Relaxed crystal structures

NdBiO2Br2 (P4mm), relaxed in rev-vdW-DF2:
{"group": "P4mm", "cell": {"a": 4.001, "c": 7.739}, "sites": [["Nd", "1a", 0, 0, 0], ["Bi", "1b", 0.5, 0.5, 0.3164], ["O", "2c", 0.5, 0, 0.162], ["Br", "1a", 0, 0, 0.5268], ["Br", "1b", 0.5, 0.5, 0.8155]]}

BiGaO3 (Cm), relaxed in rev-vdW-DF2:
{"group": "Cm", "cell": {"a": 5.26, "b": 5.24, "c": 4.8, "beta": 92.32}, "sites": [["Bi", "2a", 0, 0, 0], ["Ga", "2a", 0.4631, 0, 0.5588], ["O", "2a", 0.4409, 0, 0.1758], ["O", "4b", 0.2126, 0.2483, 0.7023]]}

LiBiO2 (P4mm), relaxed in rev-vdW-DF2:
{"group": "P4mm", "cell": {"a": 3.953, "c": 3.639}, "sites": [["Bi", "1b", 0.5, 0.5, 0.302], ["Li", "1a", 0, 0, 0.9334], ["O", "2c", 0.5, 0, 0.0119]]}

LiBiO2 (Cc), relaxed in rev-vdW-DF2:
{"group": "Cc", "cell": {"a": 6.799, "b": 6.719, "c": 6.008, "beta": 123.26}, "sites": [["Bi", "4a", 0.19, 0.1221, 0.41], ["Li", "4a", 0.1768, 0.5761, 0.3413], ["O", "4a", -0.0396, 0.0982, -0.0405], ["O", "4a", 0, 0.3784, 0.4354]]}

Bi2TiO5 (I4mm), relaxed in rev-vdW-DF2:
{"group": "I4mm", "cell": {"a": 5.51, "c": 9.094}, "sites": [["Bi", "4b", 0, 0.5, 0], ["Ti", "2a", 0, 0, 0.1964], ["O", "2a", 0, 0, 0.3882], ["O", "8c", 0.2333, 0.2333, 0.1203]]}

NaBiO2 (Cc), relaxed in rev-vdW-DF2:
{"group": "Cc", "cell": {"a": 10.846, "b": 5.292, "c": 4.846, "beta": 116.63}, "sites": [["Bi", "4a", 0, 0.2427, 0], ["Na", "4a", 0.2418, 0.2512, 0.7363], ["O", "4a", -0.0101, 0.1664, 0.4533], ["O", "4a", 0.2153, 0.2528, 0.2099]]}

NaBiO2 (Pm), relaxed in rev-vdW-DF2:
{"group": "Pm", "cell": {"a": 3.552, "b": 3.505, "c": 4.923, "beta": 90.07}, "sites": [["Bi", "1a", 0, 0, 0], ["Na", "1b", 0.4851, 0.5, 0.4803], ["O", "1b", 0.4233, 0.5, 0.9794], ["O", "1a", 0.989, 0, 0.4206]]}

KBiO2 (Pm), relaxed in rev-vdW-DF2:
{"group": "Pm", "cell": {"a": 3.731, "b": 3.572, "c": 5.716, "beta": 91.46}, "sites": [["Bi", "1a", 0, 0, 0], ["K", "1b", 0.4924, 0.5, 0.4773], ["O", "1b", 0.3703, 0.5, 0.9707], ["O", "1a", 0.9896, 0, 0.3517]]}

Bi2O3 (R-3c), relaxed in rev-vdW-DF2:
{"group": "R-3c", "cell": {"a": 6.35, "c": 13.966}, "sites": [["Bi", "12c", 0, 0, 0.1344], ["O", "18e", 0.2543, 0, 0.25]]}

BiB3O6 (C2), relaxed in rev-vdW-DF2:
{"group": "C2", "cell": {"a": 7.207, "b": 4.942, "c": 6.549, "beta": 104.87}, "sites": [["Bi", "2b", 0, 0.29, 0.5], ["B", "2a", 0, -0.0171, 0], ["B", "4c", 0.2513, 0.3334, 0.1947], ["O", "4c", 0.0918, 0.164, 0.1826], ["O", "4c", 0.3555, 0.311, 0.0512], ["O", "4c", 0.2897, 0.4853, 0.3766]]}
